Relaxed structures from a DFT study of an O vacancy near the interface of amorphous Al2O3 on amorphous InGaZn4O7

They can include metastable forms and reference structures, such as a clean host or a free molecule. Learned potentials proposed many of the starting structures, and made any amorphous part.

A periodic cell (Al52Ga11In11O154Zn44, charge +2), relaxed in r2SCAN:
272
Lattice="11 0 0 0 11 0 0 0 25.5228" pbc="T T T"
O 2.209 0.321 0.036
Zn 3.615 4.43 -0.001
Zn 0.548 1.295 0.12
Al 3.641 1.356 0.05
O 5.661 3.995 0.156
O 8.499 7.605 0.248
Al 10.668 4.587 0.34
Zn 2.228 6.96 0.413
Zn 5.107 8.634 0.358
Ga 6.672 0.54 0.497
In 7.358 5.689 0.454
O 7.024 9.758 0.538
Zn 10.547 8.011 0.587
O 3.272 8.855 0.794
Zn 8.679 2.325 1.401
O 3.066 5.582 1.424
O 6.109 7.169 1.51
O 4.031 1.87 1.708
O 10.446 1.485 1.814
In 7.767 8.54 2.025
O 6.946 1.407 2.125
O 7.838 4.124 2.097
O 10.844 4.43 2.145
O 1.107 7.532 2.15
In 5.74 3.21 2.268
Zn 4.474 6.514 2.404
O 9.793 9.001 2.434
Zn 1.421 5.607 2.598
Zn 2.507 8.906 2.635
Zn 10.724 10.731 2.639
Ga 3.103 0.927 3.036
Zn 0.395 2.669 3.12
O 1.709 10.647 3.061
O 4.932 4.871 3.322
Zn 10.76 7.737 3.619
O 7.106 9.619 3.626
In 9.052 4.59 3.73
O 3.907 7.919 3.652
O 2.221 2.408 3.789
O 4.479 10.995 3.83
Zn 6.355 0.704 3.902
O 5.616 2.551 4.381
O 2.109 5.441 4.442
Zn 5.358 8.968 4.467
O 10.197 6.099 4.587
O 10.219 10.997 4.62
O 10.29 3.182 4.749
In 3.502 3.8 4.677
Ga 8.611 10.014 4.715
Zn 5.769 5.751 4.833
O 1.017 8.35 4.982
Zn 2.71 7.292 5.104
Zn 1.039 10.316 5.147
O 7.668 5.127 5.276
O 9.087 8.38 5.372
O 7.69 0.423 5.466
O 6.307 7.413 5.583
Zn 4.274 0.449 5.737
In 0.501 4.791 5.685
Zn 9.463 1.572 5.906
Ga 8.039 6.905 5.971
O 4.715 4.656 6.099
O 2.421 0.205 6.169
In 6.444 3.232 6.248
O 5.172 9.777 6.2
O 1.917 3.557 6.64
In 10.749 7.952 6.695
O 3.288 7.768 6.876
O 5.359 1.469 7.03
Zn 1.559 1.638 7.032
Zn 6.628 10.855 7.038
O 8.207 2.491 7.145
Zn 5.326 8.216 7.333
O 0.577 6.121 7.364
O 10.712 1.497 7.527
O 0.694 9.569 7.465
Zn 2.708 9.595 7.486
O 8.88 7.09 7.655
Zn 4.676 5.126 7.987
Zn 2.357 6.767 8.213
O 6.217 4.012 8.265
Zn 9.734 2.896 8.527
Ga 1.994 3.824 8.517
O 5.614 6.749 8.546
O 6.777 9.575 8.465
Zn 4.245 1.188 8.608
Zn 0.038 10.913 8.675
Zn 7.037 2.355 8.833
O 2.557 2.104 8.882
Zn 10.25 5.731 8.932
O 3.853 10.292 8.903
Zn 7.213 5.562 9.034
O 3.109 5.135 9.118
O 8.792 4.503 9.313
In 8.388 8.528 9.295
O 0.392 4.011 9.373
O 9.531 10.2 9.711
O 2.28 7.793 9.78
O 5.72 1.382 9.937
O 8.607 2.067 10.072
Zn 5.699 10.233 10.113
O 10.383 7.192 10.199
O 1.172 0.002 10.266
Zn 5.5 7.286 10.408
O 7.515 7.046 10.451
In 2.841 9.62 10.696
Ga 8.568 0.406 10.854
In 2.16 1.714 11.004
Ga 1.036 7.298 11.015
Ga 8.448 3.689 11.124
O 4.751 8.843 11.245
O 6.616 3.939 11.294
Zn 3.452 5.121 11.255
O 7.223 10.307 11.323
Ga 5.423 2.498 11.377
Zn 0.426 4.408 11.357
O 3.716 3.202 11.46
Zn 10.804 10.043 11.452
O 3.52 0.323 11.789
O 9.627 4.959 11.822
Zn 8.973 6.938 11.78
O 4.935 6.146 11.946
O 1.685 5.806 11.994
O 1.192 8.825 12.026
O 0.721 2.683 12.15
O 9.762 0.448 12.232
O 9.414 8.656 12.626
Zn 6.466 5.31 12.77
O 8.444 2.665 12.86
Zn 4.741 7.849 12.999
Zn 7.763 9.586 13.039
O 5.657 1.633 13.093
Ga 10.184 2.023 13.161
Al 4.147 0.536 13.398
O 8.007 6.235 13.597
Zn 0.016 8.584 13.689
Zn 9.671 5.279 13.796
O 3.002 7.542 13.859
Al 1.993 6.088 14.02
Ga 7.111 2.431 14.106
Zn 1.585 2.687 14.148
Zn 4.313 3.28 14.066
O 6.354 8.326 14.094
O 2.712 4.44 14.194
O 0.204 6.665 14.201
O 3.213 1.676 14.253
O 6.179 4.081 14.318
O 4.235 9.985 14.315
O 0.234 1.242 14.4
O 10.491 3.703 14.385
O 7.208 10.653 14.589
O 1.238 9.62 14.825
Al 2.861 8.925 14.934
Al 7.581 7.314 14.967
Al 5.793 9.767 15.243
Al 0.369 10.995 15.547
O 7.8 1.901 15.747
O 9.073 7.813 15.824
O 9.709 10.42 15.938
Al 8.131 0.193 15.963
O 4.335 5.705 15.987
O 1.8 6.019 15.961
Al 0.155 6.72 16.039
O 4.58 3.256 16.142
Al 10.738 3.76 16.108
Al 2.943 4.455 16.127
Al 5.885 4.782 16.052
O 1.481 3.258 16.24
O 6.826 6.373 16.223
O 5.32 0.165 16.537
O 10.087 5.406 16.565
O 3.188 8.418 16.582
O 6.395 8.909 16.684
O 7.378 4.147 16.98
Al 9.731 8.97 16.964
O 0.901 0.525 17.058
Al 4.824 1.789 17.091
O 0.33 8.194 17.066
O 9.839 2.845 17.247
Al 3.507 6.51 17.392
Al 1.601 1.997 17.516
Al 7.944 2.522 17.529
Al 8.53 5.369 17.523
O 7.732 0.048 17.716
Al 6.421 7.465 17.786
Al 1.921 8.659 17.822
O 3.272 1.542 17.925
O 3.049 4.744 17.909
Al 6.078 10.254 17.956
O 6.146 2.33 18.204
O 5.021 6.557 18.416
O 7.776 6.602 18.561
O 2.421 7.206 18.626
O 9.469 9.443 18.664
O 2.213 10.039 18.844
O 1.079 2.943 18.916
O 8.769 1.911 19.12
Al 10.185 3.074 19.106
O 9.171 4.58 19.082
O 5.971 8.831 19.059
Al 8.935 0.149 19.241
Al 3.313 0.356 19.24
O 5.072 0.126 19.311
Al 2.484 4.185 19.45
Al 5.723 3.1 19.716
O 3.915 3.113 20.082
O 6.441 4.693 20.062
O 1.132 5.29 20.083
Al 8.185 5.626 20.136
Al 5.18 5.937 20.059
Al 9.996 8.515 20.059
O 0.721 8.407 20.153
O 10.683 0.245 20.276
Al 2.013 6.966 20.333
Al 1.191 10.135 20.424
O 9.329 7.004 20.457
Al 5.015 8.667 20.545
O 3.561 5.595 20.638
O 7.756 10.805 20.57
Al 6.095 0.342 20.818
O 2.448 0.434 20.8
O 10.53 3.024 20.963
O 3.292 8.361 20.986
O 5.865 2.054 21.143
O 5.84 7.18 21.16
Al 0.577 4.353 21.435
Al 10.754 1.418 21.678
O 9.53 9.182 21.662
O 5.308 9.993 21.663
Al 4.194 2.618 21.818
O 8.402 5.53 22.011
O 2.191 3.743 22.067
O 1.817 6.649 22.157
Al 9.047 7.282 22.183
Al 8.405 10.463 22.241
O 0.974 10.043 22.379
Al 3.268 5.35 22.496
Al 2.355 0.305 22.59
O 9.259 1.09 22.55
O 3.952 1.15 22.8
O 4.677 4.062 22.79
Al 2.953 8.079 22.755
O 6.857 0.302 23.044
O 1.069 1.598 22.983
O 10.81 4.797 22.993
Al 5.951 7.238 23.013
O 7.64 7.907 23
O 4.195 6.84 23.152
O 7.567 3.355 23.343
Al 8.991 4.545 23.303
O 10.432 7.485 23.3
Al 10.629 9.295 23.388
Al 5.082 10.586 23.381
Al 7.92 1.645 23.544
O 3.276 9.846 23.514
Al 0.816 6.37 23.695
Al 1.657 3.271 23.797
Al 6.046 4.179 23.875
O 8.973 9.9 23.933
O 2.269 5.102 24.109
O 6.487 5.855 24.067
O 5.775 8.844 24.097
O 1.944 7.868 24.267
Al 7.699 8.837 24.538
O 3.06 2.763 24.787
Al 2.155 9.573 25.03
O 5.074 0.427 25.096
O 0.408 3.161 25.134
O 9.049 4.694 25.106
O 0.321 9.571 25.116
O 8.045 1.519 25.28
O 0.301 6.184 25.485

A periodic cell (Al52Ga11In11O154Zn44, charge +2), relaxed in r2SCAN:
272
Lattice="11 0 0 0 11 0 0 0 25.5228" pbc="T T T"
O 2.173 0.302 0.034
Al 3.609 1.332 0.065
Zn 3.602 4.355 0.076
Zn 0.537 1.311 0.186
O 5.617 3.969 0.176
Zn 2.402 6.828 0.167
Al 10.639 4.588 0.343
O 8.544 7.646 0.352
Zn 5.069 8.641 0.359
Ga 6.651 0.55 0.491
In 7.335 5.697 0.487
Zn 10.593 7.911 0.492
O 7.012 9.767 0.544
O 3.208 8.778 0.765
Zn 8.639 2.332 1.417
O 3.014 5.6 1.442
O 6.067 7.175 1.495
O 3.985 1.876 1.712
O 10.424 1.557 1.854
O 6.918 1.415 2.114
O 7.78 4.141 2.088
In 7.704 8.572 2.075
O 10.767 4.503 2.155
O 0.817 7.627 2.164
In 5.687 3.202 2.321
Zn 4.446 6.526 2.435
Zn 1.329 5.744 2.534
Zn 2.375 8.884 2.584
Zn 10.754 10.878 2.81
O 9.533 9.297 2.929
O 1.698 10.658 3.033
Ga 3.069 0.94 3.063
Zn 0.381 2.77 3.147
O 4.865 4.88 3.354
O 3.792 7.929 3.628
In 8.968 4.595 3.742
Zn 10.638 7.825 3.723
O 6.958 9.584 3.663
O 2.192 2.442 3.785
O 4.449 10.997 3.818
Zn 6.348 0.664 3.876
O 5.585 2.518 4.387
O 1.951 5.497 4.408
Zn 5.247 8.978 4.462
Ga 8.66 10.011 4.61
In 3.386 3.872 4.716
O 9.877 6.241 4.717
O 10.291 0.127 4.774
O 10.285 3.294 4.761
Zn 5.738 5.746 4.882
O 0.949 8.369 5.041
Zn 2.633 7.316 5.114
O 7.581 5.006 5.294
Zn 1.014 10.329 5.335
O 7.693 0.415 5.376
O 6.392 7.391 5.552
Zn 4.33 0.536 5.704
In 0.4 4.88 5.724
O 9.031 8.572 5.677
Ga 8.156 6.871 5.913
Zn 9.47 1.541 5.955
O 4.66 4.65 6.115
O 2.484 0.281 6.165
In 6.46 3.224 6.222
O 5.081 9.765 6.217
O 1.873 3.625 6.628
In 10.733 8.041 6.832
O 3.32 7.741 6.851
Zn 6.659 10.808 6.949
O 5.418 1.456 7.044
Zn 1.579 1.686 7.023
O 8.225 2.461 7.147
Zn 5.429 8.172 7.282
O 0.579 6.181 7.381
Zn 2.898 9.622 7.415
O 0.821 9.63 7.469
O 10.755 1.528 7.572
O 8.855 6.975 7.7
Zn 4.694 5.106 8.008
O 6.252 4.017 8.23
Zn 2.396 6.796 8.218
O 6.78 9.557 8.406
Zn 9.739 2.896 8.54
Ga 1.993 3.856 8.513
O 5.628 6.74 8.542
Zn 4.268 1.218 8.602
Zn 0.101 10.94 8.689
Zn 7.043 2.351 8.817
O 2.583 2.142 8.876
Zn 7.276 5.601 8.935
O 3.885 10.328 8.934
Zn 10.242 5.733 8.951
O 3.121 5.149 9.129
O 8.795 4.483 9.329
In 8.366 8.539 9.296
O 0.403 4.041 9.381
O 9.57 10.187 9.673
O 2.296 7.796 9.795
O 5.737 1.386 9.943
O 8.607 2.056 10.074
Zn 5.695 10.224 10.069
O 10.402 7.198 10.206
O 1.19 0.015 10.297
O 7.527 7.039 10.445
Zn 5.519 7.274 10.405
In 2.853 9.626 10.698
Ga 8.583 0.382 10.814
In 2.184 1.728 11.003
Ga 1.052 7.297 11.025
Ga 8.444 3.688 11.119
Zn 3.46 5.124 11.249
O 4.763 8.836 11.238
O 7.263 10.229 11.244
O 6.617 3.928 11.313
Ga 5.435 2.488 11.384
Zn 0.428 4.41 11.364
O 3.731 3.205 11.489
Zn 10.812 10.037 11.454
O 3.535 0.329 11.792
O 9.628 4.958 11.823
Zn 8.981 6.936 11.772
O 4.94 6.143 11.946
O 1.693 5.803 12.006
O 1.2 8.825 12.036
O 0.722 2.678 12.144
O 9.744 0.43 12.222
O 9.415 8.647 12.632
Zn 6.472 5.308 12.765
O 8.453 2.667 12.867
Zn 4.738 7.846 12.987
Zn 7.759 9.582 13.014
O 5.667 1.618 13.101
Ga 10.184 2.006 13.142
Al 4.148 0.537 13.404
O 8.009 6.227 13.601
Zn 0.017 8.577 13.69
Zn 9.672 5.271 13.793
O 3.006 7.537 13.863
Zn 4.309 3.283 14.046
Al 1.995 6.085 14.017
Ga 7.114 2.432 14.104
Zn 1.578 2.686 14.144
O 6.349 8.316 14.091
O 2.711 4.439 14.201
O 0.208 6.66 14.21
O 3.211 1.678 14.255
O 6.176 4.077 14.318
O 4.231 9.982 14.315
O 0.23 1.233 14.389
O 10.506 3.702 14.383
O 7.21 10.636 14.581
O 1.236 9.613 14.83
Al 2.86 8.922 14.931
Al 7.578 7.308 14.964
Al 5.79 9.755 15.233
Al 0.364 10.991 15.541
O 7.792 1.89 15.748
O 9.056 7.816 15.831
O 9.707 10.419 15.943
Al 8.124 0.183 15.958
Al 5.884 4.773 16.047
O 4.341 5.703 15.992
O 1.81 6.019 15.973
Al 0.162 6.712 16.044
O 4.575 3.252 16.139
Al 10.736 3.759 16.105
Al 2.95 4.447 16.125
O 1.48 3.257 16.242
O 6.838 6.361 16.231
O 5.318 0.161 16.531
O 10.083 5.405 16.566
O 3.187 8.418 16.582
O 6.366 8.896 16.684
O 7.37 4.138 16.98
Al 9.725 8.966 16.964
O 0.899 0.519 17.052
Al 4.818 1.783 17.082
O 0.322 8.189 17.066
O 9.837 2.84 17.24
Al 3.497 6.507 17.386
Al 1.596 1.992 17.509
Al 7.939 2.516 17.523
Al 8.513 5.373 17.511
O 7.723 0.028 17.712
Al 6.413 7.459 17.788
Al 1.914 8.657 17.811
O 3.267 1.537 17.924
O 3.054 4.737 17.91
Al 6.066 10.244 17.948
O 6.137 2.319 18.203
O 5.007 6.568 18.427
O 7.765 6.597 18.569
O 2.404 7.202 18.619
O 9.461 9.432 18.668
O 2.192 10.032 18.842
O 1.074 2.93 18.914
O 8.763 1.901 19.109
Al 10.175 3.069 19.094
O 9.159 4.573 19.075
O 5.983 8.829 19.069
Al 8.92 0.139 19.234
Al 3.296 0.347 19.235
O 5.053 0.11 19.307
Al 2.474 4.169 19.439
Al 5.709 3.098 19.709
O 3.901 3.106 20.09
O 6.427 4.689 20.059
O 1.127 5.275 20.07
Al 8.174 5.615 20.13
Al 5.173 5.939 20.066
Al 9.981 8.503 20.063
O 0.706 8.398 20.169
O 10.664 0.235 20.28
Al 2.002 6.952 20.321
Al 1.172 10.13 20.42
O 9.323 6.988 20.466
Al 5.016 8.663 20.546
O 3.557 5.594 20.646
O 7.742 10.809 20.57
Al 6.078 0.337 20.805
O 2.434 0.422 20.799
O 10.517 3.02 20.954
O 3.286 8.356 20.972
O 5.858 2.049 21.137
O 5.832 7.178 21.183
Al 0.565 4.345 21.425
Al 10.738 1.417 21.674
O 9.491 9.168 21.665
O 5.301 9.991 21.665
Al 4.2 2.61 21.82
O 8.366 5.527 22.012
O 2.17 3.755 22.085
O 1.801 6.631 22.142
Al 9.012 7.279 22.186
Al 8.386 10.475 22.24
O 0.949 10.043 22.383
O 9.241 1.099 22.549
Al 3.262 5.344 22.497
Al 2.337 0.305 22.589
Al 2.932 8.089 22.727
O 3.94 1.146 22.798
O 4.667 4.056 22.795
O 1.054 1.601 22.973
O 10.788 4.798 22.981
Al 5.931 7.239 23.041
O 6.84 0.307 23.056
O 7.633 7.871 23.069
O 4.168 6.853 23.168
Al 8.961 4.552 23.305
O 10.396 7.477 23.308
O 7.543 3.36 23.364
Al 10.602 9.293 23.385
Al 5.065 10.586 23.382
O 3.255 9.844 23.51
Al 7.905 1.649 23.55
Al 0.776 6.353 23.65
Al 1.638 3.257 23.8
Al 6.017 4.174 23.905
O 8.953 9.908 23.929
O 2.292 5.112 24.125
O 6.446 5.853 24.109
O 5.758 8.853 24.106
O 1.891 7.882 24.209
Al 7.695 8.852 24.57
O 3.026 2.738 24.794
Al 2.109 9.558 25.021
O 5.045 0.412 25.107
O 0.387 3.164 25.142
O 9.03 4.735 25.102
O 0.28 9.546 25.117
O 8.037 1.519 25.284
O 0.346 6.142 25.454

A periodic cell (Al52Ga11In11O154Zn44, charge +1, net moment 1 μB), relaxed in r2SCAN:
272
Lattice="11 0 0 0 11 0 0 0 25.5228" pbc="T T T"
O 2.183 0.308 0.002
Zn 3.592 4.388 0.046
Al 3.628 1.333 0.052
Zn 0.558 1.319 0.203
O 5.599 3.956 0.161
Al 10.654 4.577 0.342
Zn 2.299 6.918 0.321
O 8.554 7.633 0.295
Zn 5.081 8.624 0.369
Ga 6.667 0.486 0.52
In 7.359 5.679 0.512
Zn 10.558 7.9 0.47
O 7.029 9.707 0.592
O 3.211 8.813 0.78
Zn 8.631 2.313 1.427
O 3.001 5.585 1.445
O 6.015 7.153 1.438
O 3.978 1.87 1.705
O 10.43 1.551 1.845
O 6.901 1.387 2.121
O 7.773 4.071 2.072
O 10.789 4.5 2.15
O 0.877 7.608 2.125
In 7.721 8.429 2.127
In 5.688 3.187 2.306
Zn 4.445 6.507 2.424
Zn 1.344 5.701 2.571
Zn 2.406 8.904 2.615
Zn 10.742 10.873 2.794
O 9.555 9.293 2.935
O 1.693 10.668 3.039
Ga 3.066 0.949 3.062
Zn 0.353 2.765 3.165
O 4.874 4.868 3.35
O 3.81 7.916 3.634
In 8.965 4.705 3.692
Zn 10.655 7.802 3.666
O 6.971 9.581 3.653
O 2.181 2.442 3.791
O 4.436 10.985 3.812
Zn 6.342 0.638 3.865
O 5.535 2.505 4.397
O 1.965 5.486 4.434
Zn 5.271 8.971 4.463
Ga 8.664 10.011 4.598
O 10.245 3.326 4.741
In 3.411 3.855 4.71
O 10.295 0.141 4.77
O 9.923 6.281 4.792
Zn 5.752 5.754 4.861
O 0.971 8.386 4.987
Zn 2.647 7.304 5.112
O 7.59 5.023 5.298
Zn 1.035 10.348 5.285
O 7.692 0.422 5.365
O 6.378 7.4 5.568
Zn 4.341 0.558 5.69
In 0.395 4.862 5.735
O 8.997 8.614 5.744
Zn 9.464 1.562 5.926
Ga 8.152 6.885 5.91
O 4.67 4.663 6.111
O 2.492 0.287 6.164
In 6.469 3.238 6.206
O 5.071 9.776 6.218
O 1.873 3.615 6.64
In 10.757 8.028 6.759
O 3.319 7.738 6.855
Zn 6.665 10.808 6.932
Zn 1.569 1.681 7.021
O 5.43 1.466 7.05
O 8.227 2.465 7.144
Zn 5.416 8.173 7.275
O 0.591 6.188 7.395
Zn 2.907 9.63 7.393
O 0.833 9.603 7.463
O 10.749 1.519 7.573
O 8.832 6.944 7.711
Zn 4.706 5.118 7.999
O 6.266 4.029 8.226
Zn 2.393 6.8 8.225
O 6.782 9.578 8.413
Zn 9.735 2.893 8.531
Ga 2.005 3.852 8.515
O 5.635 6.751 8.545
Zn 4.27 1.209 8.591
Zn 0.096 10.914 8.669
Zn 7.033 2.347 8.8
O 2.589 2.136 8.884
Zn 7.305 5.616 8.895
Zn 10.261 5.734 8.944
O 3.889 10.321 8.932
O 3.136 5.143 9.133
In 8.377 8.524 9.232
O 8.81 4.484 9.332
O 0.417 4.035 9.391
O 9.564 10.171 9.678
O 2.339 7.766 9.827
O 5.731 1.391 9.941
O 8.603 2.054 10.068
Zn 5.709 10.227 10.069
O 10.428 7.18 10.224
O 1.192 0.001 10.282
O 7.544 7.057 10.437
Zn 5.537 7.278 10.405
In 2.862 9.622 10.69
Ga 8.588 0.382 10.814
In 2.182 1.719 10.994
Ga 1.073 7.284 11.04
Ga 8.448 3.687 11.108
Zn 3.475 5.122 11.235
O 4.776 8.84 11.244
O 6.624 3.921 11.326
O 7.24 10.286 11.285
Ga 5.438 2.485 11.385
Zn 0.432 4.407 11.364
Zn 10.814 10.018 11.433
O 3.735 3.201 11.507
O 3.524 0.324 11.803
O 9.632 4.951 11.829
Zn 8.994 6.942 11.757
O 4.951 6.143 11.946
O 1.708 5.79 12.024
O 1.207 8.822 12.04
O 9.77 0.43 12.206
O 0.735 2.675 12.152
O 9.419 8.648 12.639
Zn 6.483 5.307 12.766
O 8.462 2.657 12.87
Zn 4.745 7.846 12.983
Zn 7.76 9.58 13.014
O 5.664 1.62 13.11
Ga 10.194 2 13.137
Al 4.148 0.534 13.409
O 8.017 6.228 13.603
Zn 0.025 8.579 13.689
Zn 9.679 5.272 13.791
O 3.016 7.532 13.868
Zn 4.317 3.275 14.04
Al 2.006 6.077 14.015
Ga 7.123 2.427 14.105
Zn 1.586 2.682 14.143
O 6.356 8.317 14.094
O 2.722 4.431 14.21
O 0.22 6.662 14.215
O 3.215 1.669 14.273
O 6.187 4.073 14.321
O 4.239 9.98 14.322
O 0.227 1.236 14.4
O 10.519 3.708 14.386
O 7.219 10.634 14.588
O 1.246 9.614 14.833
Al 2.869 8.918 14.934
Al 7.584 7.307 14.964
Al 5.799 9.754 15.239
Al 0.373 10.99 15.546
O 7.801 1.887 15.752
O 9.06 7.813 15.837
O 9.717 10.415 15.948
Al 8.134 0.179 15.964
Al 5.894 4.771 16.047
O 4.348 5.696 15.995
O 1.821 6.013 15.976
Al 0.178 6.708 16.046
O 4.587 3.247 16.14
Al 10.75 3.757 16.107
Al 2.961 4.438 16.128
O 1.491 3.251 16.247
O 6.835 6.363 16.227
O 5.328 0.156 16.539
O 10.1 5.404 16.575
O 3.194 8.414 16.585
O 6.375 8.894 16.688
O 7.386 4.14 16.979
Al 9.734 8.961 16.968
O 0.908 0.518 17.057
Al 4.83 1.78 17.085
O 0.333 8.187 17.067
O 9.847 2.842 17.242
Al 3.505 6.497 17.39
Al 1.61 1.988 17.516
Al 7.951 2.516 17.523
Al 8.534 5.366 17.52
O 7.735 0.02 17.716
Al 6.422 7.453 17.787
Al 1.925 8.652 17.819
O 3.28 1.527 17.926
O 3.062 4.728 17.914
Al 6.078 10.241 17.959
O 6.152 2.318 18.2
O 5.018 6.557 18.425
O 7.776 6.591 18.566
O 2.415 7.195 18.621
O 9.473 9.426 18.671
O 2.21 10.028 18.845
O 1.086 2.927 18.918
O 8.774 1.896 19.107
Al 10.188 3.062 19.099
O 9.172 4.569 19.081
O 5.988 8.819 19.069
Al 8.932 0.134 19.24
Al 3.317 0.342 19.243
O 5.074 0.111 19.317
Al 2.493 4.171 19.454
Al 5.725 3.086 19.712
O 3.918 3.094 20.084
O 6.442 4.679 20.055
O 1.133 5.274 20.073
Al 8.184 5.611 20.137
Al 5.186 5.927 20.065
Al 9.994 8.501 20.069
O 0.72 8.396 20.163
O 10.676 0.233 20.276
Al 2.015 6.95 20.327
Al 1.185 10.127 20.425
O 9.326 6.989 20.467
O 3.567 5.578 20.635
Al 5.03 8.648 20.552
O 7.755 10.796 20.571
Al 6.096 0.329 20.833
O 2.449 0.416 20.8
O 10.525 3.009 20.952
O 3.301 8.34 20.975
O 5.873 2.045 21.14
O 5.852 7.162 21.177
Al 0.576 4.334 21.424
Al 10.746 1.408 21.679
O 9.513 9.168 21.668
O 5.308 9.975 21.667
Al 4.209 2.604 21.822
O 8.386 5.514 22.011
O 2.19 3.737 22.06
O 1.823 6.628 22.142
Al 9.032 7.266 22.194
Al 8.395 10.46 22.247
O 0.959 10.044 22.379
Al 3.278 5.331 22.496
Al 2.35 0.301 22.594
O 9.249 1.088 22.553
Al 2.959 8.068 22.741
O 3.955 1.136 22.795
O 4.686 4.053 22.785
O 6.845 0.3 23.033
O 1.067 1.599 22.962
O 10.802 4.785 22.975
Al 5.956 7.222 23.046
O 7.646 7.878 23.053
O 4.197 6.831 23.154
Al 8.972 4.537 23.311
O 10.428 7.468 23.297
O 7.555 3.342 23.369
Al 10.614 9.287 23.383
Al 5.079 10.561 23.391
O 3.266 9.832 23.504
Al 7.912 1.631 23.565
Al 0.814 6.34 23.662
Al 1.654 3.254 23.792
Al 6.027 4.165 23.913
O 8.959 9.899 23.931
O 2.289 5.088 24.1
O 6.487 5.837 24.104
O 5.769 8.846 24.105
O 1.928 7.858 24.228
Al 7.709 8.832 24.588
O 3.048 2.737 24.778
Al 2.122 9.557 25.017
O 5.062 0.393 25.109
O 0.408 3.159 25.137
O 9.048 4.71 25.101
O 0.295 9.527 25.107
O 8.034 1.476 25.294
O 0.346 6.135 25.446
